Relaxed structures: Pm-3m LaPd3(110) on P-62m SrP(10-10)

2 cells of LaPd3(110) on 1 of SrP(10-10), with [1-10] along [0001]; the film is strained by +1.9% and −3.7% in the plane and +1.3% along its normal. The learned potential PET-MAD placed the film on the substrate, for up to three pairs of terminations. DFT then relaxed up to 6 Å on each side of the interface, with the rest of the substrate held and the rest of the film rigid, and the same atoms of each slab alone.

The interface (8 La, 24 P, 24 Pd and 24 Sr atoms), relaxed in r2SCAN+rVV10:
80
Lattice="6.0269 0 0 0 8.0547 0 0 0 51.2" pbc="T T F"
Sr 3.014 5.834 6.51
P 1.116 8.027 6.702
P 4.909 8.034 6.701
Sr 0.001 2.644 6.798
P 1.879 4.026 8.826
P 4.147 4.023 8.825
Sr 3.013 1.116 8.903
Sr 6.025 6.464 8.98
Sr 0 2.801 11.044
P 1.154 0 11.245
P 4.873 0 11.245
Sr 3.013 5.479 11.435
Sr 3.013 1.452 13.38
P 1.154 4.027 13.57
P 4.873 4.027 13.57
Sr 0 6.828 13.771
P 1.892 0 15.895
P 4.135 0 15.895
Sr 0 2.453 15.895
Sr 3.013 5.151 15.895
Sr 0 6.828 18.02
P 1.154 4.027 18.22
P 4.873 4.027 18.22
Sr 3.013 1.452 18.41
Sr 3.013 5.479 20.356
P 1.154 0 20.546
P 4.873 0 20.546
Sr 0 2.801 20.746
Sr 3.013 1.123 22.871
P 1.892 4.027 22.871
P 4.135 4.027 22.871
Sr 0 6.481 22.871
Sr 0 2.801 24.995
P 1.154 0 25.196
P 4.873 0 25.196
Sr 3.013 5.479 25.386
Sr 3.013 1.452 27.331
P 1.154 4.027 27.521
P 4.873 4.027 27.521
Sr 0 6.821 27.725
P 1.892 0.005 29.841
P 4.133 0.005 29.84
Sr 6.026 2.4 29.79
Sr 3.013 5.186 29.871
Sr 6.025 6.837 31.981
P 1.107 4.015 32.062
P 4.919 4.013 32.064
Sr 3.011 1.602 32.344
Pd 1.68 4.014 34.291
Pd 4.335 4.014 34.29
Pd 1.629 7.896 34.441
Pd 4.387 7.896 34.441
La 6.02 1.992 35.48
Pd 3.007 1.95 35.697
La 6.021 5.913 35.734
Pd 3.007 5.929 35.792
Pd 1.487 3.912 37.203
Pd 4.527 3.912 37.203
Pd 1.463 8.003 37.247
Pd 4.551 8.003 37.247
La 3.007 1.92 38.689
Pd 6.021 1.941 38.675
La 3.007 5.966 38.691
Pd 6.021 5.952 38.707
Pd 1.509 3.944 40.185
Pd 4.507 3.946 40.182
Pd 1.509 7.971 40.185
Pd 4.507 7.973 40.182
La 6.019 1.931 41.643
La 6.019 5.958 41.643
Pd 3.007 1.931 41.734
Pd 3.007 5.958 41.734
Pd 1.571 3.947 43.231
Pd 4.443 3.945 43.227
Pd 1.571 7.974 43.231
Pd 4.443 7.972 43.227
Pd 6.021 1.93 44.456
Pd 6.021 5.957 44.456
La 3.008 1.935 44.69
La 3.008 5.963 44.69

The strained slab of Pm-3m LaPd3(110) alone (8 La and 24 Pd atoms), relaxed in r2SCAN+rVV10:
32
Lattice="6.0269 0 0 0 8.0547 0 0 0 24" pbc="T T F"
Pd 1.625 3.963 6.87
Pd 4.383 3.963 6.87
Pd 1.625 7.99 6.87
Pd 4.383 7.99 6.87
La 6.018 1.949 8.018
La 6.017 5.976 8.019
Pd 3.004 1.949 8.202
Pd 3.004 5.976 8.203
Pd 1.464 3.962 9.663
Pd 4.546 3.963 9.663
Pd 1.464 7.99 9.663
Pd 4.545 7.99 9.663
La 3.004 1.949 11.105
Pd 6.018 1.949 11.12
La 3.004 5.976 11.105
Pd 6.019 5.976 11.121
Pd 1.506 3.962 12.607
Pd 4.505 3.964 12.605
Pd 1.506 7.989 12.607
Pd 4.505 7.991 12.605
La 6.016 1.949 14.066
La 6.016 5.976 14.066
Pd 3.005 1.949 14.157
Pd 3.005 5.977 14.157
Pd 1.569 3.965 15.653
Pd 4.44 3.963 15.65
Pd 1.569 7.992 15.653
Pd 4.44 7.99 15.65
Pd 6.018 1.948 16.879
Pd 6.018 5.975 16.879
La 3.005 1.954 17.113
La 3.005 5.981 17.113

The interface (8 La, 24 P, 24 Pd and 24 Sr atoms), relaxed in r2SCAN+rVV10:
80
Lattice="6.0269 0 0 0 8.0547 0 0 0 51.84" pbc="T T F"
Sr 3.014 5.834 6.628
P 1.116 8.027 6.82
P 4.909 8.034 6.819
Sr 0.001 2.644 6.916
P 1.879 4.026 8.944
P 4.147 4.023 8.943
Sr 3.013 1.116 9.021
Sr 6.025 6.464 9.098
Sr 0 2.801 11.162
P 1.154 0 11.363
P 4.873 0 11.363
Sr 3.013 5.479 11.553
Sr 3.013 1.452 13.498
P 1.154 4.027 13.688
P 4.873 4.027 13.688
Sr 0 6.828 13.889
P 1.892 0 16.013
P 4.135 0 16.013
Sr 0 2.453 16.013
Sr 3.013 5.151 16.013
Sr 0 6.828 18.138
P 1.154 4.027 18.338
P 4.873 4.027 18.338
Sr 3.013 1.452 18.528
Sr 3.013 5.479 20.474
P 1.154 0 20.664
P 4.873 0 20.664
Sr 0 2.801 20.864
Sr 3.013 1.123 22.989
P 1.892 4.027 22.989
P 4.135 4.027 22.989
Sr 0 6.481 22.989
Sr 0 2.801 25.114
P 1.154 0 25.314
P 4.873 0 25.314
Sr 3.013 5.479 25.504
Sr 3.013 1.452 27.45
P 1.154 4.027 27.639
P 4.873 4.027 27.639
Sr 0.008 6.81 27.823
Sr 6.024 2.414 29.91
P 1.904 8.036 29.924
P 4.146 8.047 29.893
Sr 2.994 5.184 30.034
Sr 5.971 7.019 32.142
P 0.962 3.98 32.176
Sr 3.16 1.633 32.259
P 4.734 4.295 32.57
Pd 0.234 1.943 33.351
Pd 4.429 5.811 34.444
Pd 4.274 3.15 34.666
La 1.476 4.367 35.044
Pd 4.654 0.38 35.05
La 1.678 0.341 35.273
Pd 0.052 6.424 36.633
Pd 0.043 2.328 36.659
Pd 2.998 6.409 36.695
Pd 2.896 2.352 36.796
Pd 1.489 4.406 38.117
La 4.534 4.386 38.063
Pd 1.503 0.322 38.182
La 4.541 0.35 38.193
Pd 0.007 2.364 39.642
Pd 3.02 2.364 39.642
Pd 0.007 6.392 39.642
Pd 3.02 6.392 39.642
La 1.511 0.35 41.113
La 1.511 4.378 41.113
Pd 4.539 0.352 41.16
Pd 4.539 4.379 41.16
Pd 3.086 2.366 42.577
Pd 5.936 2.365 42.639
Pd 3.086 6.393 42.577
Pd 5.936 6.392 42.639
Pd 1.412 0.349 43.935
Pd 1.412 4.377 43.935
La 4.538 0.352 44.307
La 4.538 4.379 44.307
Pd 2.607 2.361 45.249
Pd 2.607 6.388 45.249

The strained slab of Pm-3m LaPd3(110) alone (8 La and 24 Pd atoms), relaxed in r2SCAN+rVV10:
32
Lattice="6.0269 0 0 0 8.0547 0 0 0 25.6" pbc="T T F"
Pd 5.683 2.359 7.2
Pd 5.681 6.385 7.2
La 1.549 0.347 8.162
La 1.549 4.374 8.16
Pd 4.443 0.345 8.486
Pd 4.442 4.372 8.486
Pd 2.932 2.359 9.786
Pd 2.932 6.387 9.785
Pd 0.049 2.36 9.852
Pd 0.049 6.387 9.852
Pd 1.511 0.345 11.274
La 4.517 0.345 11.338
Pd 1.511 4.373 11.274
La 4.517 4.373 11.338
Pd 3.012 2.359 12.8
Pd 6.026 2.359 12.8
Pd 3.012 6.387 12.8
Pd 6.026 6.387 12.8
La 1.503 0.345 14.271
Pd 4.532 0.347 14.319
La 1.503 4.372 14.271
Pd 4.532 4.374 14.319
Pd 3.078 2.361 15.735
Pd 3.078 6.388 15.735
Pd 5.928 2.36 15.797
Pd 5.928 6.387 15.797
Pd 1.405 0.344 17.093
Pd 1.405 4.371 17.093
La 4.53 0.346 17.466
La 4.53 4.374 17.466
Pd 2.599 2.355 18.407
Pd 2.599 6.383 18.407

The interface (8 La, 24 P, 24 Pd and 24 Sr atoms), relaxed in r2SCAN+rVV10:
80
Lattice="6.0269 0 0 0 8.0547 0 0 0 51.84" pbc="T T F"
Sr 3.014 5.834 6.796
P 1.116 8.027 6.988
P 4.909 8.034 6.987
Sr 0.001 2.644 7.083
P 1.879 4.026 9.112
P 4.147 4.023 9.111
Sr 3.013 1.116 9.188
Sr 6.025 6.464 9.266
Sr 0 2.801 11.33
P 1.154 0 11.53
P 4.873 0 11.53
Sr 3.013 5.479 11.72
Sr 3.013 1.452 13.666
P 1.154 4.027 13.856
P 4.873 4.027 13.856
Sr 0 6.828 14.056
P 1.892 0 16.181
P 4.135 0 16.181
Sr 0 2.453 16.181
Sr 3.013 5.151 16.181
Sr 0 6.828 18.305
P 1.154 4.027 18.506
P 4.873 4.027 18.506
Sr 3.013 1.452 18.696
Sr 3.013 5.479 20.641
P 1.154 0 20.831
P 4.873 0 20.831
Sr 0 2.801 21.032
Sr 3.013 1.123 23.157
P 1.892 4.027 23.157
P 4.135 4.027 23.157
Sr 0 6.481 23.157
Sr 0 2.801 25.281
P 1.154 0 25.482
P 4.873 0 25.482
Sr 3.013 5.479 25.672
Sr 3.013 1.452 27.617
P 1.154 4.027 27.807
P 4.873 4.027 27.807
Sr 6.024 6.814 27.982
Sr 0.058 2.405 30.114
P 4.082 8.032 30.051
Sr 2.997 5.086 30.16
P 1.856 8.009 30.2
Sr 5.781 6.662 31.998
P 4.96 3.803 32.376
P 1.321 4.101 32.532
Sr 3.15 1.338 32.784
Pd 3.496 4.27 34.146
Pd 4.003 6.857 34.807
La 0.304 2.675 34.871
La 1.054 6.402 34.981
Pd 2.245 0.614 36.184
Pd 5.363 0.518 36.362
Pd 5.21 4.672 36.419
Pd 2.144 4.505 36.518
Pd 0.704 2.523 37.84
La 3.739 2.53 37.846
Pd 0.743 6.629 37.872
La 3.716 6.642 37.91
Pd 2.217 0.568 39.339
Pd 5.25 0.559 39.349
Pd 5.251 4.573 39.326
Pd 2.232 4.567 39.359
Pd 3.735 2.569 40.833
Pd 3.735 6.596 40.833
La 0.722 2.566 40.885
La 0.722 6.593 40.885
Pd 2.29 0.555 42.276
Pd 5.184 0.554 42.279
Pd 2.29 4.582 42.276
Pd 5.184 4.581 42.279
Pd 0.722 2.568 43.754
Pd 0.722 6.595 43.754
La 3.734 2.565 43.994
La 3.734 6.592 43.994
Pd 2.099 0.553 45.074
Pd 5.366 0.552 45.079
Pd 2.099 4.58 45.074
Pd 5.366 4.579 45.079

The strained slab of Pm-3m LaPd3(110) alone (8 La and 24 Pd atoms), relaxed in r2SCAN+rVV10:
32
Lattice="6.0269 0 0 0 8.0547 0 0 0 24" pbc="T T F"
La 0.723 2.54 6.928
La 0.723 6.567 6.928
Pd 3.735 2.538 7.095
Pd 3.735 6.566 7.095
Pd 2.19 0.525 8.326
Pd 5.281 0.525 8.326
Pd 2.19 4.552 8.326
Pd 5.281 4.552 8.326
Pd 0.722 2.539 9.843
Pd 0.722 6.566 9.843
La 3.736 2.538 9.958
La 3.736 6.566 9.958
Pd 2.206 0.525 11.369
Pd 5.265 0.525 11.37
Pd 2.206 4.552 11.369
Pd 5.265 4.552 11.37
La 0.722 2.537 12.915
Pd 3.736 2.54 12.864
La 0.722 6.564 12.915
Pd 3.736 6.567 12.864
Pd 2.29 0.526 14.307
Pd 5.184 0.525 14.31
Pd 2.29 4.553 14.307
Pd 5.184 4.553 14.31
Pd 0.722 2.539 15.785
Pd 0.722 6.566 15.785
La 3.734 2.536 16.025
La 3.734 6.563 16.025
Pd 2.099 0.524 17.104
Pd 5.366 0.523 17.11
Pd 2.099 4.551 17.104
Pd 5.366 4.55 17.11
